Relaxed structures from a DFT study of the reaction C2H2(g) → C2H2* (addition to dangling bonds; one C atom bonds to each site) at the two atoms of one dimer (bare Ge and bare Ge) on clean Si(001)-2×1

They can include metastable forms and reference structures, such as a clean host or a free molecule. Learned potentials proposed many of the starting structures, and made any amorphous part.

A slab (Ge2H32Si110), relaxed in r2SCAN+rVV10 with the first 64 atoms held:
144
Lattice="15.3748 0 0 0 15.3748 0 0 0 22.5" pbc="T T F"
H 1.922 0.789 6
H 5.766 0.789 6
H 9.609 0.789 6
H 13.453 0.789 6
H 1.922 3.055 6
H 5.766 3.055 6
H 9.609 3.055 6
H 13.453 3.055 6
H 1.922 4.633 6
H 5.766 4.633 6
H 9.609 4.633 6
H 13.453 4.633 6
H 1.922 6.899 6
H 5.766 6.899 6
H 9.609 6.899 6
H 13.453 6.899 6
H 1.922 8.476 6
H 5.766 8.476 6
H 9.609 8.476 6
H 13.453 8.476 6
H 1.922 10.742 6
H 5.766 10.742 6
H 9.609 10.742 6
H 13.453 10.742 6
H 1.922 12.32 6
H 5.766 12.32 6
H 9.609 12.32 6
H 13.453 12.32 6
H 1.922 14.586 6
H 5.766 14.586 6
H 9.609 14.586 6
H 13.453 14.586 6
Si 1.922 1.922 6.968
Si 5.766 1.922 6.968
Si 9.609 1.922 6.968
Si 13.453 1.922 6.968
Si 1.922 5.766 6.968
Si 5.766 5.766 6.968
Si 9.609 5.766 6.968
Si 13.453 5.766 6.968
Si 1.922 9.609 6.968
Si 5.766 9.609 6.968
Si 9.609 9.609 6.968
Si 13.453 9.609 6.968
Si 1.922 13.453 6.968
Si 5.766 13.453 6.968
Si 9.609 13.453 6.968
Si 13.453 13.453 6.968
Si 0 1.922 8.327
Si 3.844 1.922 8.327
Si 7.687 1.922 8.327
Si 11.531 1.922 8.327
Si 0 5.766 8.327
Si 3.844 5.766 8.327
Si 7.687 5.766 8.327
Si 11.531 5.766 8.327
Si 0 9.609 8.327
Si 3.844 9.609 8.327
Si 7.687 9.609 8.327
Si 11.531 9.609 8.327
Si 0 13.453 8.327
Si 3.844 13.453 8.327
Si 7.687 13.453 8.327
Si 11.531 13.453 8.327
Si 3.907 0 9.681
Si 7.672 0 9.684
Si 11.599 0 9.679
Si 15.359 0 9.684
Si 3.858 3.842 9.683
Si 7.628 3.846 9.687
Si 11.545 3.845 9.689
Si 15.311 3.842 9.679
Si 3.907 7.687 9.681
Si 7.671 7.687 9.685
Si 11.596 7.687 9.682
Si 15.357 7.687 9.684
Si 3.858 11.532 9.683
Si 7.628 11.529 9.687
Si 11.545 11.53 9.689
Si 15.31 11.532 9.679
Si 1.954 0 10.94
Si 9.644 0 10.934
Si 1.889 3.843 10.939
Si 1.952 7.688 10.938
Si 9.64 7.687 10.94
Si 1.889 11.532 10.938
Si 9.579 3.853 10.958
Si 9.579 11.521 10.958
Si 5.793 0 11.139
Si 13.484 0 11.14
Si 5.734 3.84 11.136
Si 13.427 3.84 11.138
Si 5.793 7.687 11.14
Si 13.481 7.688 11.142
Si 5.734 11.534 11.136
Si 13.427 11.534 11.138
Si 1.922 1.922 12.267
Si 9.612 1.918 12.268
Si 1.92 5.766 12.264
Si 9.616 5.782 12.287
Si 1.92 9.609 12.265
Si 9.617 9.593 12.288
Si 1.922 13.453 12.266
Si 9.612 13.457 12.268
Si 5.763 1.92 12.548
Si 13.453 1.92 12.548
Si 5.755 5.76 12.543
Si 13.453 5.76 12.544
Si 5.755 9.614 12.542
Si 13.454 9.615 12.544
Si 5.763 13.454 12.548
Si 13.453 13.455 12.55
Si 3.736 1.815 13.804
Si 11.428 1.808 13.804
Si 0.105 2.028 13.802
Si 7.792 2.018 13.798
Si 7.778 5.636 13.79
Si 0.105 5.657 13.798
Si 3.732 5.872 13.8
Si 11.443 5.874 13.816
Si 3.733 9.504 13.801
Si 11.444 9.503 13.816
Si 0.104 9.718 13.798
Si 7.778 9.736 13.791
Si 0.106 13.345 13.801
Si 7.792 13.356 13.798
Si 3.736 13.561 13.804
Si 11.428 13.568 13.804
Si 0.991 -0.001 14.536
Si 8.683 0 14.541
Si 2.849 3.843 14.537
Si 10.546 3.844 14.511
Si 0.987 7.687 14.532
Si 2.85 11.533 14.538
Si 10.546 11.532 14.51
Ge 8.622 7.686 14.655
Si 8.326 3.833 15.24
Si 8.326 11.54 15.238
Si 3.215 0 15.263
Si 10.908 0.001 15.271
Si 0.625 3.844 15.26
Si 3.212 7.688 15.259
Si 0.625 11.531 15.261
Ge 11.02 7.688 15.439

A slab (Ge2H32Si110), relaxed in r2SCAN+rVV10 with the first 64 atoms held:
144
Lattice="15.3748 0 0 0 15.3748 0 0 0 22.5" pbc="T T F"
H 1.922 0.789 6
H 5.766 0.789 6
H 9.609 0.789 6
H 13.453 0.789 6
H 1.922 3.055 6
H 5.766 3.055 6
H 9.609 3.055 6
H 13.453 3.055 6
H 1.922 4.633 6
H 5.766 4.633 6
H 9.609 4.633 6
H 13.453 4.633 6
H 1.922 6.899 6
H 5.766 6.899 6
H 9.609 6.899 6
H 13.453 6.899 6
H 1.922 8.476 6
H 5.766 8.476 6
H 9.609 8.476 6
H 13.453 8.476 6
H 1.922 10.742 6
H 5.766 10.742 6
H 9.609 10.742 6
H 13.453 10.742 6
H 1.922 12.32 6
H 5.766 12.32 6
H 9.609 12.32 6
H 13.453 12.32 6
H 1.922 14.586 6
H 5.766 14.586 6
H 9.609 14.586 6
H 13.453 14.586 6
Si 1.922 1.922 6.968
Si 5.766 1.922 6.968
Si 9.609 1.922 6.968
Si 13.453 1.922 6.968
Si 1.922 5.766 6.968
Si 5.766 5.766 6.968
Si 9.609 5.766 6.968
Si 13.453 5.766 6.968
Si 1.922 9.609 6.968
Si 5.766 9.609 6.968
Si 9.609 9.609 6.968
Si 13.453 9.609 6.968
Si 1.922 13.453 6.968
Si 5.766 13.453 6.968
Si 9.609 13.453 6.968
Si 13.453 13.453 6.968
Si 0 1.922 8.327
Si 3.844 1.922 8.327
Si 7.687 1.922 8.327
Si 11.531 1.922 8.327
Si 0 5.766 8.327
Si 3.844 5.766 8.327
Si 7.687 5.766 8.327
Si 11.531 5.766 8.327
Si 0 9.609 8.327
Si 3.844 9.609 8.327
Si 7.687 9.609 8.327
Si 11.531 9.609 8.327
Si 0 13.453 8.327
Si 3.844 13.453 8.327
Si 7.687 13.453 8.327
Si 11.531 13.453 8.327
Si 3.858 0 9.685
Si 7.621 0 9.68
Si 11.546 0 9.684
Si 15.31 0 9.681
Si 3.908 3.842 9.679
Si 7.674 3.845 9.689
Si 11.591 3.846 9.686
Si 15.36 3.842 9.683
Si 3.861 7.687 9.685
Si 7.624 7.687 9.683
Si 11.547 7.687 9.685
Si 15.311 7.687 9.682
Si 3.908 11.532 9.679
Si 7.674 11.53 9.689
Si 11.591 11.529 9.687
Si 15.361 11.533 9.683
Si 1.888 0 10.941
Si 9.575 -0.001 10.936
Si 1.955 3.843 10.939
Si 1.891 7.687 10.939
Si 9.579 7.687 10.942
Si 1.955 11.532 10.939
Si 9.64 3.853 10.958
Si 9.64 11.522 10.958
Si 5.734 0 11.14
Si 13.424 0 11.14
Si 5.792 3.841 11.137
Si 13.484 3.84 11.137
Si 5.737 7.687 11.143
Si 13.425 7.687 11.141
Si 5.792 11.534 11.138
Si 13.485 11.535 11.137
Si 1.922 1.922 12.267
Si 9.605 1.918 12.267
Si 1.923 5.765 12.265
Si 9.601 5.78 12.289
Si 1.924 9.61 12.264
Si 9.601 9.594 12.287
Si 1.922 13.453 12.268
Si 9.605 13.456 12.269
Si 5.765 1.92 12.548
Si 13.454 1.92 12.549
Si 5.764 5.759 12.544
Si 13.463 5.76 12.542
Si 5.764 9.615 12.545
Si 13.462 9.614 12.542
Si 5.765 13.454 12.548
Si 13.454 13.455 12.549
Si 0.107 1.813 13.804
Si 7.791 1.808 13.803
Si 3.737 2.03 13.802
Si 11.424 2.02 13.798
Si 11.441 5.635 13.792
Si 3.738 5.655 13.8
Si 0.111 5.869 13.801
Si 7.775 5.872 13.818
Si 0.111 9.502 13.8
Si 7.775 9.503 13.816
Si 3.738 9.719 13.8
Si 11.44 9.74 13.79
Si 3.738 13.345 13.804
Si 11.424 13.355 13.799
Si 0.107 13.561 13.805
Si 7.79 13.567 13.805
Si 2.852 0 14.537
Si 10.532 0 14.539
Si 0.995 3.84 14.538
Si 8.671 3.843 14.516
Si 2.855 7.687 14.533
Si 0.995 11.532 14.537
Si 8.672 11.531 14.518
Ge 10.597 7.688 14.652
Si 10.893 3.834 15.243
Si 10.894 11.541 15.243
Si 0.627 0 15.266
Si 8.309 0 15.271
Si 3.219 3.843 15.265
Si 0.632 7.686 15.258
Si 3.219 11.531 15.265
Ge 8.202 7.688 15.439

A slab (Ge2H32Si110), relaxed in r2SCAN+rVV10 with the first 64 atoms held:
144
Lattice="15.3748 0 0 0 15.3748 0 0 0 25" pbc="T T F"
H 1.922 0.789 6
H 5.766 0.789 6
H 9.609 0.789 6
H 13.453 0.789 6
H 1.922 3.055 6
H 5.766 3.055 6
H 9.609 3.055 6
H 13.453 3.055 6
H 1.922 4.633 6
H 5.766 4.633 6
H 9.609 4.633 6
H 13.453 4.633 6
H 1.922 6.899 6
H 5.766 6.899 6
H 9.609 6.899 6
H 13.453 6.899 6
H 1.922 8.476 6
H 5.766 8.476 6
H 9.609 8.476 6
H 13.453 8.476 6
H 1.922 10.742 6
H 5.766 10.742 6
H 9.609 10.742 6
H 13.453 10.742 6
H 1.922 12.32 6
H 5.766 12.32 6
H 9.609 12.32 6
H 13.453 12.32 6
H 1.922 14.586 6
H 5.766 14.586 6
H 9.609 14.586 6
H 13.453 14.586 6
Si 1.922 1.922 6.968
Si 5.766 1.922 6.968
Si 9.609 1.922 6.968
Si 13.453 1.922 6.968
Si 1.922 5.766 6.968
Si 5.766 5.766 6.968
Si 9.609 5.766 6.968
Si 13.453 5.766 6.968
Si 1.922 9.609 6.968
Si 5.766 9.609 6.968
Si 9.609 9.609 6.968
Si 13.453 9.609 6.968
Si 1.922 13.453 6.968
Si 5.766 13.453 6.968
Si 9.609 13.453 6.968
Si 13.453 13.453 6.968
Si 0 1.922 8.327
Si 3.844 1.922 8.327
Si 7.687 1.922 8.327
Si 11.531 1.922 8.327
Si 0 5.766 8.327
Si 3.844 5.766 8.327
Si 7.687 5.766 8.327
Si 11.531 5.766 8.327
Si 0 9.609 8.327
Si 3.844 9.609 8.327
Si 7.687 9.609 8.327
Si 11.531 9.609 8.327
Si 0 13.453 8.327
Si 3.844 13.453 8.327
Si 7.687 13.453 8.327
Si 11.531 13.453 8.327
Si 3.909 0 9.681
Si 7.672 0 9.684
Si 11.598 0 9.68
Si 15.36 0 9.685
Si 3.857 3.842 9.682
Si 7.627 3.846 9.686
Si 11.545 3.845 9.689
Si 15.31 3.842 9.679
Si 3.908 7.688 9.681
Si 7.671 7.687 9.685
Si 11.595 7.687 9.683
Si 15.357 7.687 9.685
Si 3.858 11.532 9.683
Si 7.628 11.529 9.687
Si 11.545 11.53 9.688
Si 15.311 11.532 9.679
Si 1.955 0.001 10.939
Si 9.643 -0.001 10.935
Si 1.889 3.843 10.939
Si 1.953 7.687 10.938
Si 9.639 7.688 10.941
Si 1.889 11.531 10.938
Si 9.579 3.853 10.957
Si 9.579 11.522 10.957
Si 13.483 0.002 11.141
Si 5.734 3.84 11.136
Si 13.427 3.84 11.138
Si 5.793 7.689 11.14
Si 13.481 7.685 11.143
Si 5.735 11.534 11.137
Si 13.427 11.534 11.137
Si 5.794 15.373 11.139
Si 1.923 1.922 12.267
Si 9.613 1.918 12.268
Si 1.921 5.765 12.264
Si 9.616 5.781 12.287
Si 1.92 9.609 12.265
Si 9.618 9.594 12.288
Si 1.923 13.453 12.265
Si 9.615 13.456 12.268
Si 5.764 1.92 12.545
Si 5.756 5.761 12.54
Si 13.454 5.758 12.547
Si 5.757 9.615 12.544
Si 13.453 9.615 12.542
Si 5.765 13.453 12.55
Si 13.453 13.455 12.548
Si 13.454 1.921 12.551
Si 3.739 1.814 13.802
Si 11.427 1.81 13.806
Si 0.108 2.029 13.804
Si 7.791 2.018 13.797
Si 7.777 5.637 13.789
Si 0.106 5.654 13.8
Si 3.734 5.874 13.799
Si 11.442 5.871 13.817
Si 3.733 9.506 13.801
Si 11.444 9.502 13.815
Si 0.104 9.716 13.798
Si 7.78 9.74 13.791
Si 0.106 13.348 13.8
Si 7.795 13.352 13.799
Si 3.737 13.559 13.803
Si 11.429 13.569 13.805
Si 0.997 0 14.533
Si 8.681 -0.001 14.538
Si 2.857 3.843 14.536
Si 10.539 3.844 14.513
Si 0.99 7.686 14.531
Si 2.843 11.533 14.534
Si 10.555 11.532 14.518
Ge 8.622 7.688 14.653
Si 8.317 3.834 15.241
Si 8.333 11.54 15.243
Si 3.22 0 15.263
Si 10.904 0.002 15.271
Si 0.634 3.843 15.262
Si 3.214 7.689 15.258
Si 0.618 11.531 15.258
Ge 11.018 7.688 15.439

A slab (C2Ge2H34Si110), relaxed in r2SCAN+rVV10 with the first 64 atoms held:
148
Lattice="15.3748 0 0 0 15.3748 0 0 0 25" pbc="T T F"
H 1.922 0.789 6
H 5.766 0.789 6
H 9.609 0.789 6
H 13.453 0.789 6
H 1.922 3.055 6
H 5.766 3.055 6
H 9.609 3.055 6
H 13.453 3.055 6
H 1.922 4.633 6
H 5.766 4.633 6
H 9.609 4.633 6
H 13.453 4.633 6
H 1.922 6.899 6
H 5.766 6.899 6
H 9.609 6.899 6
H 13.453 6.899 6
H 1.922 8.476 6
H 5.766 8.476 6
H 9.609 8.476 6
H 13.453 8.476 6
H 1.922 10.742 6
H 5.766 10.742 6
H 9.609 10.742 6
H 13.453 10.742 6
H 1.922 12.32 6
H 5.766 12.32 6
H 9.609 12.32 6
H 13.453 12.32 6
H 1.922 14.586 6
H 5.766 14.586 6
H 9.609 14.586 6
H 13.453 14.586 6
Si 1.922 1.922 6.968
Si 5.766 1.922 6.968
Si 9.609 1.922 6.968
Si 13.453 1.922 6.968
Si 1.922 5.766 6.968
Si 5.766 5.766 6.968
Si 9.609 5.766 6.968
Si 13.453 5.766 6.968
Si 1.922 9.609 6.968
Si 5.766 9.609 6.968
Si 9.609 9.609 6.968
Si 13.453 9.609 6.968
Si 1.922 13.453 6.968
Si 5.766 13.453 6.968
Si 9.609 13.453 6.968
Si 13.453 13.453 6.968
Si 0 1.922 8.327
Si 3.844 1.922 8.327
Si 7.687 1.922 8.327
Si 11.531 1.922 8.327
Si 0 5.766 8.327
Si 3.844 5.766 8.327
Si 7.687 5.766 8.327
Si 11.531 5.766 8.327
Si 0 9.609 8.327
Si 3.844 9.609 8.327
Si 7.687 9.609 8.327
Si 11.531 9.609 8.327
Si 0 13.453 8.327
Si 3.844 13.453 8.327
Si 7.687 13.453 8.327
Si 11.531 13.453 8.327
Si 3.907 0 9.679
Si 7.672 0 9.685
Si 11.594 0 9.683
Si 15.356 0 9.685
Si 3.858 3.843 9.682
Si 7.631 3.846 9.687
Si 11.547 3.843 9.687
Si 15.31 3.842 9.68
Si 3.907 7.687 9.68
Si 7.672 7.687 9.685
Si 11.594 7.687 9.682
Si 15.356 7.688 9.685
Si 3.859 11.532 9.683
Si 7.631 11.529 9.687
Si 11.547 11.532 9.687
Si 15.311 11.533 9.68
Si 1.953 0.001 10.937
Si 9.64 0 10.944
Si 1.889 3.844 10.939
Si 1.953 7.687 10.938
Si 9.64 7.686 10.942
Si 1.89 11.531 10.939
Si 9.585 3.854 10.956
Si 9.586 11.52 10.956
Si 5.792 0 11.136
Si 13.48 0 11.143
Si 5.735 3.842 11.134
Si 13.426 3.841 11.139
Si 5.791 7.687 11.137
Si 13.48 7.688 11.143
Si 5.736 11.531 11.136
Si 13.427 11.535 11.138
Si 1.92 1.922 12.266
Si 9.608 1.923 12.272
Si 1.919 5.767 12.266
Si 9.613 5.777 12.283
Si 1.919 9.608 12.266
Si 9.615 9.596 12.281
Si 1.92 13.454 12.264
Si 9.608 13.452 12.272
Si 5.76 1.921 12.542
Si 5.755 5.762 12.54
Si 13.445 5.76 12.545
Si 5.759 9.611 12.542
Si 13.446 9.617 12.544
Si 5.76 13.454 12.543
Si 13.45 1.921 12.552
Si 13.448 13.455 12.553
Si 3.736 1.815 13.799
Si 11.422 1.814 13.81
Si 0.105 2.026 13.804
Si 7.782 2.019 13.798
Si 7.791 5.644 13.759
Si 0.1 5.657 13.798
Si 3.734 5.874 13.8
Si 11.434 5.885 13.817
Si 3.736 9.501 13.801
Si 11.434 9.498 13.816
Si 0.1 9.716 13.797
Si 7.798 9.727 13.762
Si 0.106 13.35 13.802
Si 7.783 13.352 13.798
Si 3.736 13.562 13.798
Si 11.42 13.565 13.813
Si 1.001 0 14.536
Si 2.85 3.844 14.531
Si 10.544 3.854 14.508
Si 0.983 7.687 14.534
Si 2.852 11.532 14.531
Si 10.541 11.527 14.514
Si 8.666 15.373 14.54
Ge 8.543 7.682 14.806
Si 8.315 3.843 15.22
Si 8.311 11.53 15.225
Si 3.226 0.001 15.263
Si 10.887 0.003 15.266
Si 0.627 3.845 15.259
Si 3.21 7.688 15.262
Si 0.63 11.53 15.254
Ge 11.014 7.692 15.453
C 7.459 7.09 16.935
C 7.27 8.286 16.895
H 7.116 9.346 16.919
H 7.572 6.03 17.053
